Relaxed structures from a DFT study of Ga on Si's site at the coherent twin boundary on (111) in Si (Fd-3m)

They can include metastable forms, forms that only their symmetry keeps from distorting, and reference structures, such as a clean host or a free molecule. Many lattices were held, and may come from another functional. Learned potentials proposed many of the starting structures, and made any amorphous part.

A periodic cell with the fault and a point defect at one site (1 Ga and 287 Si atoms), relaxed in r2SCAN:
288
Lattice="11.54 -6.6626 0 0 13.3252 0 0 0 37.7229" pbc="T T T"
Si 5.769 -3.328 2.342
Si 9.621 -3.335 2.341
Si 0.002 -0.001 2.343
Si 3.846 0.007 2.321
Si 7.692 -0.001 2.343
Si 1.931 3.324 2.322
Si 5.762 3.325 2.322
Si 9.612 3.327 2.342
Si 0.004 6.658 2.341
Si 3.847 6.658 2.343
Si 7.689 6.658 2.341
Si 1.923 9.997 2.341
Si 1.929 -1.107 3.129
Si 5.764 -1.106 3.13
Si 9.618 -1.113 3.126
Si 0.008 2.221 3.129
Si 3.847 2.218 3.099
Si 7.685 2.221 3.131
Si 1.925 5.542 3.129
Si 5.768 5.543 3.129
Si 9.616 5.55 3.126
Si 0 8.881 3.124
Si 3.846 8.882 3.126
Si 7.693 8.882 3.124
Si 11.534 -4.456 5.488
Si 5.783 -1.11 5.488
Si 9.62 -1.115 5.482
Ga 3.845 2.219 5.473
Si 7.698 2.206 5.489
Si 9.611 5.548 5.482
Si 1.931 5.56 5.487
Si 5.76 5.561 5.487
Si 0 8.881 5.48
Si 3.846 8.887 5.482
Si 7.692 8.881 5.48
Si 1.909 12.215 5.488
Si 3.846 -2.214 6.261
Si 7.698 -2.23 6.264
Si 1.904 1.098 6.275
Si 5.786 1.098 6.275
Si 9.625 1.107 6.263
Si 0.007 4.435 6.262
Si 7.685 4.436 6.261
Si 11.533 4.433 6.263
Si 3.846 4.461 6.275
Si 1.92 7.779 6.263
Si 5.772 7.78 6.264
Si 9.606 7.77 6.263
Si 3.845 -2.218 8.615
Si 7.694 -2.221 8.618
Si 1.906 1.1 8.615
Si 5.784 1.101 8.614
Si 9.615 1.108 8.617
Si 0.002 4.439 8.616
Si 7.688 4.439 8.615
Si 11.536 4.442 8.617
Si 3.845 4.458 8.615
Si 1.924 7.774 8.617
Si 5.766 7.774 8.618
Si 9.614 7.77 8.617
Si 5.769 -3.33 9.407
Si 9.617 -3.334 9.408
Si 3.845 0.005 9.401
Si 7.697 -0.004 9.422
Si 1.927 3.327 9.402
Si 5.763 3.327 9.401
Si 9.613 3.329 9.407
Si 0.001 6.661 9.407
Si 3.845 6.667 9.422
Si 7.689 6.661 9.407
Si 11.533 6.659 9.423
Si 1.921 9.995 9.407
Si 5.768 -3.33 11.78
Si 9.615 -3.331 11.781
Si 3.845 0 11.774
Si 7.697 -0.003 11.789
Si 11.539 0 11.78
Si 1.921 3.331 11.775
Si 5.768 3.331 11.775
Si 9.614 3.331 11.78
Si 3.845 6.669 11.79
Si 7.69 6.663 11.78
Si 11.532 6.66 11.79
Si 1.92 9.995 11.78
Si 3.844 -2.219 12.569
Si 7.692 -2.223 12.575
Si 1.921 1.11 12.568
Si 5.768 1.11 12.569
Si 9.617 1.111 12.574
Si 0 4.441 12.569
Si 3.845 4.442 12.568
Si 7.689 4.441 12.569
Si 11.537 4.439 12.575
Si 1.92 7.776 12.575
Si 5.77 7.776 12.575
Si 9.612 7.774 12.575
Si 9.614 -5.55 14.926
Si 3.845 -2.219 14.922
Si 7.691 -2.221 14.926
Si 11.538 -2.219 14.922
Si 1.922 1.112 14.921
Si 5.768 1.112 14.921
Si 9.616 1.113 14.926
Si 3.845 4.443 14.921
Si 7.692 4.443 14.922
Si 11.538 4.442 14.926
Si 1.92 7.775 14.926
Si 5.77 7.776 14.926
Si 7.691 -4.44 15.713
Si 1.922 -1.109 15.708
Si 5.768 -1.109 15.708
Si 9.615 -1.109 15.709
Si -0.001 2.223 15.707
Si 3.845 2.222 15.707
Si 7.691 2.223 15.707
Si 11.538 2.223 15.713
Si 1.922 5.553 15.707
Si 5.768 5.553 15.707
Si 9.614 5.554 15.709
Si 3.845 8.885 15.708
Si 7.692 -4.44 18.066
Si 1.922 -1.109 18.062
Si 5.769 -1.109 18.062
Si 9.616 -1.109 18.063
Si -0.001 2.223 18.062
Si 3.846 2.223 18.062
Si 7.692 2.223 18.062
Si 1.922 5.554 18.062
Si 5.769 5.554 18.062
Si 9.615 5.554 18.063
Si -0.001 8.885 18.066
Si 3.846 8.886 18.063
Si 5.769 -3.329 18.849
Si 9.616 -3.329 18.849
Si -0.001 0.002 18.847
Si 3.846 0.002 18.847
Si 7.692 0.002 18.847
Si 1.923 3.333 18.847
Si 5.769 3.333 18.847
Si 9.615 3.333 18.849
Si -0.001 6.664 18.849
Si 3.846 6.664 18.847
Si 7.692 6.664 18.849
Si 1.923 9.996 18.849
Si 5.77 -3.33 21.203
Si 9.617 -3.33 21.203
Si 0 0.001 21.202
Si 3.847 0.001 21.202
Si 7.693 0.001 21.202
Si 1.923 3.332 21.202
Si 5.77 3.332 21.202
Si 9.616 3.333 21.203
Si 0 6.663 21.203
Si 3.847 6.664 21.202
Si 7.693 6.664 21.203
Si 1.923 9.995 21.203
Si 9.617 -5.551 21.987
Si 3.847 -2.219 21.988
Si 7.693 -2.22 21.987
Si 1.923 1.112 21.987
Si 5.77 1.112 21.987
Si 9.616 1.111 21.987
Si 0 4.443 21.987
Si 3.847 4.443 21.987
Si 7.693 4.443 21.987
Si 1.923 7.774 21.987
Si 5.77 7.774 21.987
Si 0 11.106 21.987
Si 9.617 -5.552 24.341
Si 3.847 -2.22 24.342
Si 7.694 -2.22 24.341
Si 1.924 1.111 24.341
Si 5.771 1.111 24.341
Si 9.617 1.111 24.341
Si 0.001 4.442 24.341
Si 3.847 4.442 24.341
Si 7.694 4.442 24.341
Si 1.924 7.773 24.341
Si 5.771 7.774 24.341
Si 0.001 11.105 24.341
Si 7.694 -4.441 25.126
Si 1.924 -1.11 25.126
Si 5.771 -1.11 25.126
Si 9.618 -1.11 25.126
Si 0.001 2.221 25.126
Si 3.847 2.221 25.126
Si 7.694 2.221 25.126
Si 1.924 5.553 25.126
Si 5.771 5.553 25.126
Si 9.617 5.553 25.126
Si 0.001 8.884 25.126
Si 3.847 8.884 25.126
Si 7.695 -4.442 27.478
Si 1.925 -1.111 27.478
Si 5.771 -1.111 27.478
Si 9.618 -1.111 27.478
Si 0.002 2.221 27.478
Si 3.848 2.221 27.478
Si 7.695 2.221 27.478
Si 1.925 5.552 27.478
Si 5.772 5.552 27.478
Si 9.618 5.552 27.478
Si 0.002 8.883 27.478
Si 3.848 8.883 27.478
Si 5.772 -3.332 28.267
Si 9.618 -3.332 28.267
Si 0.002 0 28.266
Si 3.848 0 28.268
Si 7.694 0 28.266
Si 1.925 3.331 28.267
Si 5.771 3.331 28.268
Si 9.618 3.331 28.267
Si 0.002 6.662 28.267
Si 3.848 6.662 28.266
Si 7.695 6.663 28.267
Si 1.925 9.994 28.267
Si 5.772 -3.333 30.64
Si 9.618 -3.332 30.64
Si 0.003 -0.001 30.638
Si 3.849 -0.001 30.641
Si 7.694 0 30.638
Si 1.925 3.33 30.64
Si 5.772 3.33 30.64
Si 9.619 3.33 30.64
Si 0.002 6.662 30.64
Si 3.849 6.661 30.638
Si 7.695 6.662 30.64
Si 1.925 9.993 30.64
Si 7.695 -4.443 31.43
Si 1.925 -1.111 31.429
Si 5.772 -1.111 31.428
Si 9.617 -1.111 31.426
Si 0.002 2.22 31.428
Si 3.849 2.22 31.43
Si 7.696 2.22 31.428
Si 1.925 5.551 31.429
Si 5.772 5.552 31.429
Si 9.62 5.552 31.426
Si 0.002 8.882 31.43
Si 3.849 8.881 31.427
Si 7.695 -4.444 33.783
Si 1.925 -1.113 33.781
Si 5.772 -1.113 33.781
Si 9.615 -1.11 33.778
Si 0.001 2.219 33.781
Si 3.848 2.219 33.783
Si 7.695 2.219 33.781
Si 1.924 5.551 33.781
Si 5.772 5.551 33.781
Si 9.621 5.552 33.778
Si 0.002 8.882 33.783
Si 3.848 8.878 33.778
Si 9.618 -5.554 34.568
Si 7.695 -2.222 34.568
Si 11.537 -2.22 34.559
Si 1.924 1.108 34.567
Si 5.773 1.108 34.567
Si 9.618 1.109 34.568
Si 3.848 4.441 34.567
Si 7.699 4.442 34.56
Si 1.925 7.771 34.568
Si 5.772 7.771 34.568
Si 0.002 11.103 34.568
Si 3.848 11.098 34.559
Si 9.618 -5.554 36.923
Si 7.694 -2.223 36.923
Si 11.535 -2.22 36.911
Si 1.925 1.109 36.921
Si 5.77 1.109 36.921
Si 9.617 1.109 36.923
Si 3.847 4.438 36.922
Si 7.699 4.443 36.911
Si 1.924 7.77 36.923
Si 5.771 7.77 36.923
Si 0.001 11.102 36.923
Si 3.848 11.096 36.911
Si 9.618 -3.333 37.708
Si 0.001 -0.002 37.71
Si 3.847 -0.014 37.697
Si 7.693 -0.002 37.71
Si 1.914 3.335 37.697
Si 5.781 3.335 37.697
Si 9.617 3.33 37.708
Si 0 6.66 37.708
Si 3.847 6.659 37.71
Si 7.695 6.66 37.708
Si 1.925 9.992 37.708
Si 5.77 9.992 37.708

A periodic cell with the fault and a point defect at one site (1 Ga and 287 Si atoms), relaxed in r2SCAN:
288
Lattice="11.54 -6.6626 0 0 13.3252 0 0 0 37.7229" pbc="T T T"
Si 9.606 -3.33 2.341
Si 0.007 0.005 2.343
Si 3.845 -0.023 2.328
Si 7.684 0.004 2.344
Si 11.533 0.006 2.341
Si 1.903 3.341 2.328
Si 5.787 3.341 2.328
Si 9.625 3.332 2.341
Si 3.845 6.651 2.343
Si 7.698 6.669 2.341
Si 1.919 9.984 2.341
Si 5.771 9.984 2.341
Si 11.534 -4.429 3.117
Si 5.76 -1.122 3.116
Si 9.61 -1.109 3.123
Ga 3.845 2.22 3.128
Si 7.698 2.233 3.117
Si 11.539 2.22 3.125
Si 1.908 5.549 3.117
Si 5.783 5.549 3.117
Si 9.621 5.555 3.123
Si 3.845 8.876 3.123
Si 7.692 8.882 3.125
Si 1.931 12.202 3.117
Si 1.926 -1.104 5.475
Si 5.767 -1.104 5.475
Si 9.615 -1.111 5.479
Si 0.007 2.218 5.475
Si 3.846 2.22 5.503
Si 7.686 2.218 5.475
Si 1.928 5.545 5.475
Si 5.764 5.545 5.475
Si 9.618 5.552 5.478
Si 0 8.882 5.48
Si 3.847 8.881 5.479
Si 7.693 8.882 5.48
Si 9.621 -5.551 6.263
Si 3.846 -2.22 6.261
Si 7.689 -2.219 6.263
Si 1.931 1.114 6.281
Si 5.762 1.114 6.281
Si 9.612 1.111 6.263
Si 0.001 4.44 6.262
Si 3.846 4.431 6.281
Si 7.692 4.44 6.262
Si 1.924 7.767 6.263
Si 5.769 7.766 6.263
Si 0.004 11.106 6.263
Si 3.848 -2.221 8.615
Si 7.695 -2.222 8.617
Si 1.915 1.104 8.627
Si 5.78 1.104 8.626
Si 9.617 1.108 8.617
Si 0.002 4.44 8.616
Si 7.693 4.44 8.616
Si 3.847 4.451 8.627
Si 1.925 7.772 8.617
Si 5.77 7.772 8.617
Si 9.618 7.771 8.617
Si 0 11.104 8.617
Si 5.771 -3.332 9.406
Si 9.618 -3.333 9.406
Si 3.847 0 9.408
Si 7.699 -0.004 9.418
Si 1.925 3.329 9.408
Si 5.77 3.329 9.408
Si 9.617 3.329 9.406
Si 0.002 6.661 9.406
Si 3.848 6.667 9.418
Si 7.693 6.661 9.406
Si 11.536 6.658 9.418
Si 1.924 9.994 9.406
Si 5.772 -3.332 11.78
Si 9.619 -3.333 11.78
Si 3.848 -0.002 11.781
Si 7.698 -0.003 11.787
Si 1.925 3.33 11.781
Si 5.772 3.33 11.781
Si 9.618 3.33 11.78
Si 0.002 6.662 11.78
Si 3.849 6.665 11.787
Si 7.695 6.662 11.78
Si 11.538 6.659 11.787
Si 1.925 9.993 11.78
Si 9.616 -5.553 12.572
Si 3.848 -2.223 12.57
Si 7.696 -2.224 12.572
Si 1.925 1.109 12.57
Si 5.772 1.109 12.57
Si 9.62 1.11 12.572
Si 0.002 4.441 12.57
Si 3.849 4.441 12.57
Si 7.695 4.441 12.57
Si 1.924 7.773 12.572
Si 5.773 7.773 12.572
Si 0.001 11.101 12.572
Si 9.618 -5.552 14.924
Si 3.849 -2.222 14.922
Si 7.695 -2.223 14.924
Si 1.925 1.11 14.922
Si 5.772 1.11 14.922
Si 9.62 1.11 14.924
Si 0.002 4.441 14.922
Si 3.849 4.441 14.922
Si 7.696 4.441 14.922
Si 1.925 7.773 14.924
Si 5.773 7.773 14.924
Si 0.002 11.103 14.924
Si 7.696 -4.442 15.711
Si 1.926 -1.111 15.707
Si 5.772 -1.111 15.707
Si 9.619 -1.111 15.708
Si 0.002 2.22 15.707
Si 3.849 2.22 15.707
Si 7.695 2.22 15.707
Si 1.925 5.551 15.707
Si 5.772 5.551 15.707
Si 9.619 5.552 15.708
Si 0.002 8.883 15.711
Si 3.849 8.883 15.708
Si 7.695 -4.442 18.064
Si 1.925 -1.111 18.062
Si 5.772 -1.111 18.062
Si 9.618 -1.11 18.062
Si 0.002 2.221 18.062
Si 3.848 2.221 18.062
Si 7.695 2.221 18.062
Si 1.925 5.552 18.062
Si 5.772 5.552 18.062
Si 9.618 5.552 18.062
Si 0.002 8.884 18.064
Si 3.848 8.883 18.062
Si 5.771 -3.331 18.848
Si 9.619 -3.331 18.848
Si 0.002 0 18.847
Si 3.848 0 18.847
Si 7.695 0 18.847
Si 1.925 3.331 18.847
Si 5.772 3.331 18.847
Si 9.618 3.331 18.848
Si 0.002 6.662 18.848
Si 3.848 6.662 18.847
Si 7.695 6.662 18.848
Si 1.925 9.994 18.848
Si 5.771 -3.331 21.202
Si 9.618 -3.331 21.202
Si 0.001 0.001 21.202
Si 3.847 0.001 21.202
Si 7.694 0.001 21.202
Si 1.924 3.332 21.201
Si 5.771 3.332 21.201
Si 9.617 3.332 21.202
Si 0.001 6.663 21.202
Si 3.847 6.663 21.202
Si 7.694 6.663 21.202
Si 1.924 9.995 21.202
Si 9.618 -5.552 21.987
Si 3.848 -2.22 21.987
Si 7.694 -2.22 21.987
Si 1.924 1.111 21.987
Si 5.771 1.111 21.987
Si 9.617 1.111 21.987
Si 0.001 4.442 21.987
Si 3.848 4.442 21.987
Si 7.694 4.442 21.987
Si 1.924 7.774 21.987
Si 5.771 7.774 21.987
Si 0.001 11.105 21.987
Si 9.617 -5.551 24.341
Si 3.847 -2.22 24.341
Si 7.693 -2.22 24.341
Si 1.923 1.111 24.341
Si 5.77 1.111 24.341
Si 9.617 1.111 24.341
Si 0 4.443 24.341
Si 3.847 4.443 24.341
Si 7.693 4.443 24.341
Si 1.923 7.774 24.341
Si 5.77 7.774 24.341
Si 0 11.105 24.341
Si 7.693 -4.441 25.126
Si 1.923 -1.11 25.125
Si 5.77 -1.109 25.125
Si 9.617 -1.11 25.126
Si 0 2.222 25.125
Si 3.847 2.222 25.126
Si 7.693 2.222 25.125
Si 1.923 5.553 25.125
Si 5.77 5.553 25.125
Si 9.617 5.553 25.126
Si 0 8.884 25.126
Si 3.847 8.885 25.126
Si 7.692 -4.441 27.478
Si 1.923 -1.109 27.477
Si 5.768 -1.109 27.477
Si 9.616 -1.109 27.478
Si -0.001 2.223 27.477
Si 3.846 2.222 27.478
Si 7.692 2.223 27.477
Si 1.922 5.553 27.478
Si 5.769 5.553 27.477
Si 9.616 5.553 27.478
Si -0.001 8.885 27.478
Si 3.846 8.885 27.478
Si 5.769 -3.33 28.267
Si 9.616 -3.33 28.267
Si 0 0.002 28.265
Si 3.846 0.001 28.267
Si 7.692 0.002 28.265
Si 1.923 3.332 28.268
Si 5.769 3.332 28.268
Si 9.616 3.332 28.267
Si -0.001 6.664 28.267
Si 3.846 6.663 28.265
Si 7.692 6.664 28.267
Si 1.922 9.995 28.267
Si 5.768 -3.33 30.64
Si 9.615 -3.33 30.64
Si 0 0.002 30.636
Si 3.845 0.002 30.64
Si 7.69 0.002 30.637
Si 11.538 0.001 30.64
Si 1.922 3.332 30.641
Si 5.768 3.332 30.641
Si 9.615 3.332 30.64
Si 3.845 6.662 30.637
Si 7.692 6.664 30.64
Si 1.922 9.995 30.64
Si 7.692 -4.441 31.43
Si 11.538 -4.441 31.429
Si 1.921 -1.109 31.429
Si 5.769 -1.109 31.429
Si 9.613 -1.108 31.425
Si 3.845 2.222 31.432
Si 7.692 2.222 31.429
Si 11.538 2.222 31.43
Si 1.922 5.553 31.429
Si 5.768 5.553 31.429
Si 9.617 5.555 31.425
Si 3.845 8.882 31.425
Si 7.691 -4.441 33.783
Si 1.922 -1.11 33.781
Si 5.767 -1.109 33.781
Si 9.61 -1.107 33.776
Si -0.001 2.221 33.781
Si 3.844 2.221 33.785
Si 7.69 2.222 33.782
Si 11.538 2.221 33.783
Si 1.922 5.551 33.781
Si 5.768 5.551 33.782
Si 9.62 5.555 33.776
Si 3.845 8.878 33.776
Si 9.616 -5.551 34.567
Si 7.69 -2.22 34.567
Si 11.531 -2.217 34.557
Si 1.921 1.111 34.573
Si 5.768 1.111 34.573
Si 9.613 1.112 34.568
Si 3.844 4.442 34.573
Si 7.698 4.446 34.558
Si 1.921 7.772 34.567
Si 5.768 7.772 34.568
Si -0.001 11.105 34.568
Si 3.845 11.097 34.557
Si 9.617 -5.551 36.923
Si 7.69 -2.22 36.923
Si 11.533 -2.218 36.907
Si 1.927 1.113 36.928
Si 5.763 1.113 36.928
Si 9.613 1.111 36.923
Si 3.845 4.435 36.928
Si 7.696 4.444 36.907
Si 1.922 7.77 36.923
Si 5.768 7.77 36.923
Si 0 11.105 36.923
Si 3.845 11.098 36.907
Si 9.615 -3.329 37.707
Si 0.001 0.001 37.71
Si 3.845 -0.018 37.709
Si 7.688 0.001 37.711
Si 11.536 -0.001 37.708
Si 1.906 3.34 37.709
Si 5.783 3.339 37.709
Si 9.615 3.333 37.708
Si 3.845 6.658 37.71
Si 7.694 6.661 37.707
Si 1.923 9.992 37.708
Si 5.767 9.992 37.708

A periodic cell with the fault and a point defect at one site (1 Ga and 287 Si atoms), relaxed in r2SCAN:
288
Lattice="11.54 -6.6626 0 0 13.3252 0 0 0 37.7229" pbc="T T T"
Si 5.769 -3.33 2.339
Si 9.622 -3.337 2.335
Si 3.839 -0.001 2.335
Si 7.693 0 2.34
Si 1.918 3.326 2.335
Si 5.771 3.332 2.338
Si 9.618 3.339 2.335
Si 0 6.662 2.339
Si 3.846 6.663 2.34
Si 7.7 6.661 2.335
Si 1.921 10.002 2.335
Si 0 0.001 2.366
Si 7.695 -4.442 3.122
Si 1.916 -1.106 3.142
Si 5.765 -1.108 3.123
Si 9.617 -1.115 3.123
Si 0 2.213 3.142
Si 3.845 2.221 3.122
Si 7.697 2.224 3.123
Si 1.923 5.547 3.123
Si 5.774 5.555 3.123
Si 9.624 5.557 3.142
Si 0 8.886 3.121
Si 3.843 8.887 3.123
Si 7.694 -4.442 5.478
Si 1.933 -1.116 5.489
Si 5.77 -1.111 5.479
Si 9.618 -1.11 5.479
Si 0 2.232 5.49
Si 3.846 2.221 5.477
Si 7.693 2.222 5.48
Si 9.607 5.547 5.49
Si 1.923 5.553 5.479
Si 5.771 5.552 5.479
Si 0.001 8.884 5.477
Si 3.848 8.884 5.48
Si 9.618 -5.552 6.265
Si 3.852 -2.223 6.275
Si 7.694 -2.221 6.264
Si 1.923 1.11 6.266
Si 5.77 1.11 6.264
Si 9.617 1.111 6.264
Si 0 4.448 6.276
Si 3.847 4.442 6.264
Si 7.689 4.439 6.275
Si 1.924 7.774 6.264
Si 5.771 7.773 6.264
Si 0 11.106 6.265
Si 9.617 -5.551 8.618
Si 3.852 -2.223 8.625
Si 7.695 -2.221 8.617
Si 1.925 1.111 8.618
Si 5.771 1.11 8.618
Si 9.618 1.111 8.617
Si 0.001 4.446 8.625
Si 3.847 4.442 8.618
Si 7.69 4.439 8.625
Si 1.924 7.773 8.618
Si 5.771 7.773 8.618
Si 0.001 11.103 8.618
Si 5.774 -3.333 9.412
Si 9.618 -3.331 9.409
Si 0.001 0 9.406
Si 3.848 0 9.409
Si 7.694 0 9.407
Si 1.924 3.332 9.409
Si 5.768 3.33 9.412
Si 9.617 3.331 9.408
Si 0.001 6.666 9.412
Si 3.848 6.663 9.407
Si 7.694 6.662 9.408
Si 1.925 9.994 9.408
Si 5.773 -3.332 11.783
Si 9.618 -3.331 11.781
Si 0.001 0 11.779
Si 3.848 0 11.781
Si 7.695 0 11.78
Si 1.925 3.331 11.781
Si 5.77 3.33 11.783
Si 9.618 3.331 11.781
Si 0.002 6.664 11.783
Si 3.848 6.662 11.78
Si 7.695 6.663 11.781
Si 1.925 9.993 11.781
Si 9.618 -5.552 12.569
Si 3.848 -2.221 12.57
Si 7.695 -2.221 12.571
Si 1.924 1.11 12.57
Si 5.771 1.11 12.571
Si 9.618 1.11 12.571
Si 0.001 4.442 12.57
Si 3.848 4.442 12.571
Si 7.695 4.441 12.57
Si 1.925 7.773 12.571
Si 5.772 7.772 12.571
Si 0.001 11.104 12.569
Si 9.618 -5.552 14.922
Si 3.848 -2.221 14.922
Si 7.695 -2.221 14.923
Si 1.925 1.11 14.922
Si 5.772 1.11 14.923
Si 9.618 1.11 14.923
Si 0.001 4.442 14.923
Si 3.848 4.442 14.923
Si 7.695 4.441 14.922
Si 1.925 7.773 14.923
Si 5.771 7.773 14.923
Si 0.001 11.104 14.922
Si 7.695 -4.442 15.707
Si 1.925 -1.111 15.707
Si 5.771 -1.111 15.708
Si 9.618 -1.111 15.708
Si 0.001 2.221 15.707
Si 3.848 2.221 15.707
Si 7.695 2.221 15.708
Si 1.925 5.552 15.708
Si 5.772 5.552 15.708
Si 9.618 5.552 15.707
Si 0.001 8.883 15.707
Si 3.848 8.883 15.708
Si 7.694 -4.442 18.061
Si 1.924 -1.111 18.061
Si 5.771 -1.111 18.062
Si 9.618 -1.111 18.062
Si 0.001 2.221 18.061
Si 3.848 2.221 18.061
Si 7.694 2.221 18.062
Si 1.924 5.552 18.062
Si 5.771 5.552 18.062
Si 9.618 5.552 18.061
Si 0.001 8.883 18.061
Si 3.848 8.883 18.062
Si 5.771 -3.331 18.847
Si 9.618 -3.332 18.847
Si 0.001 0 18.847
Si 3.848 0 18.847
Si 7.694 0 18.847
Si 1.924 3.331 18.847
Si 5.771 3.331 18.847
Si 9.618 3.331 18.847
Si 0.001 6.662 18.847
Si 3.848 6.662 18.847
Si 7.695 6.662 18.847
Si 1.924 9.994 18.847
Si 5.77 -3.331 21.201
Si 9.617 -3.331 21.201
Si 0.001 0 21.201
Si 3.847 0 21.201
Si 7.694 0 21.201
Si 1.924 3.331 21.201
Si 5.771 3.331 21.201
Si 9.617 3.331 21.201
Si 0.001 6.663 21.201
Si 3.847 6.663 21.201
Si 7.694 6.663 21.201
Si 1.924 9.994 21.201
Si 9.617 -5.552 21.986
Si 3.847 -2.221 21.986
Si 7.694 -2.221 21.986
Si 1.924 1.11 21.986
Si 5.77 1.111 21.986
Si 9.617 1.111 21.986
Si 0.001 4.442 21.987
Si 3.847 4.442 21.986
Si 7.694 4.442 21.986
Si 1.924 7.773 21.986
Si 5.771 7.773 21.986
Si 0.001 11.104 21.986
Si 9.617 -5.552 24.341
Si 3.846 -2.22 24.341
Si 7.693 -2.221 24.34
Si 1.923 1.111 24.341
Si 5.77 1.111 24.34
Si 9.617 1.111 24.34
Si 0 4.442 24.341
Si 3.847 4.442 24.34
Si 7.694 4.442 24.341
Si 1.923 7.773 24.34
Si 5.77 7.774 24.34
Si 0 11.105 24.341
Si 7.693 -4.441 25.125
Si 1.923 -1.11 25.126
Si 5.77 -1.11 25.124
Si 9.616 -1.11 25.124
Si 0 2.221 25.126
Si 3.847 2.221 25.125
Si 7.694 2.221 25.124
Si 1.924 5.552 25.124
Si 5.77 5.553 25.124
Si 9.617 5.553 25.126
Si 0 8.884 25.125
Si 3.846 8.883 25.124
Si 7.693 -4.441 27.478
Si 1.922 -1.11 27.478
Si 5.769 -1.109 27.476
Si 9.615 -1.111 27.476
Si 0 2.221 27.478
Si 3.846 2.221 27.478
Si 7.694 2.221 27.476
Si 1.924 5.552 27.476
Si 5.77 5.554 27.476
Si 9.617 5.553 27.478
Si 0 8.884 27.478
Si 3.845 8.883 27.476
Si 5.768 -3.33 28.263
Si 9.616 -3.331 28.267
Si 0 0 28.27
Si 3.846 0 28.267
Si 7.693 0 28.267
Si 1.923 3.332 28.267
Si 5.771 3.333 28.263
Si 9.616 3.332 28.267
Si 0 6.661 28.263
Si 3.846 6.663 28.267
Si 7.693 6.663 28.267
Si 1.923 9.994 28.267
Si 5.765 -3.328 30.634
Si 9.616 -3.332 30.64
Si -0.001 0 30.644
Si 3.845 0.001 30.639
Si 7.692 0.001 30.64
Si 1.922 3.331 30.64
Si 5.774 3.334 30.633
Si 9.617 3.332 30.64
Si -0.001 6.658 30.634
Si 3.846 6.663 30.64
Si 7.693 6.663 30.64
Si 1.922 9.995 30.64
Si 7.686 -4.438 31.421
Si 1.923 -1.11 31.435
Si 5.768 -1.109 31.43
Si 9.616 -1.111 31.43
Si -0.001 2.221 31.435
Si 3.852 2.225 31.421
Si 7.693 2.222 31.43
Si 1.923 5.552 31.43
Si 5.77 5.553 31.43
Si 9.616 5.553 31.435
Si -0.001 8.877 31.421
Si 3.845 8.884 31.43
Si 7.688 -4.438 33.768
Si 1.918 -1.107 33.788
Si 5.768 -1.109 33.783
Si 9.616 -1.111 33.783
Si -0.001 2.216 33.789
Si 3.85 2.224 33.768
Si 7.694 2.222 33.783
Si 1.923 5.551 33.783
Si 5.771 5.554 33.783
Si 9.621 5.556 33.789
Si -0.001 8.879 33.768
Si 3.844 8.885 33.783
Si 9.601 -5.543 34.57
Si 3.843 -2.218 34.57
Si 7.691 -2.221 34.568
Si 1.937 1.12 34.57
Si 5.769 1.113 34.568
Si 9.618 1.11 34.568
Si -0.001 4.439 34.57
Si 3.848 4.441 34.568
Si 7.695 4.444 34.57
Si 1.921 7.773 34.568
Si 5.769 7.776 34.568
Si -0.001 11.088 34.569
Si 9.597 -5.541 36.912
Si 3.838 -2.216 36.926
Si 7.687 -2.213 36.924
Si 1.941 1.122 36.911
Si 5.779 1.113 36.924
Si 9.613 1.102 36.924
Si -0.001 4.433 36.926
Si 3.852 4.45 36.924
Si 7.701 4.447 36.926
Si 1.926 7.765 36.924
Si 5.76 7.776 36.924
Si -0.001 11.083 36.911
Si 5.765 -3.328 37.706
Si 9.602 -3.333 37.699
Ga 0 0 37.713
Si 3.851 0.013 37.699
Si 7.693 0.001 37.708
Si 1.936 3.33 37.699
Si 5.775 3.335 37.705
Si 9.625 3.321 37.7
Si -0.001 6.658 37.706
Si 3.846 6.663 37.708
Si 7.688 6.677 37.699
Si 1.914 9.984 37.7
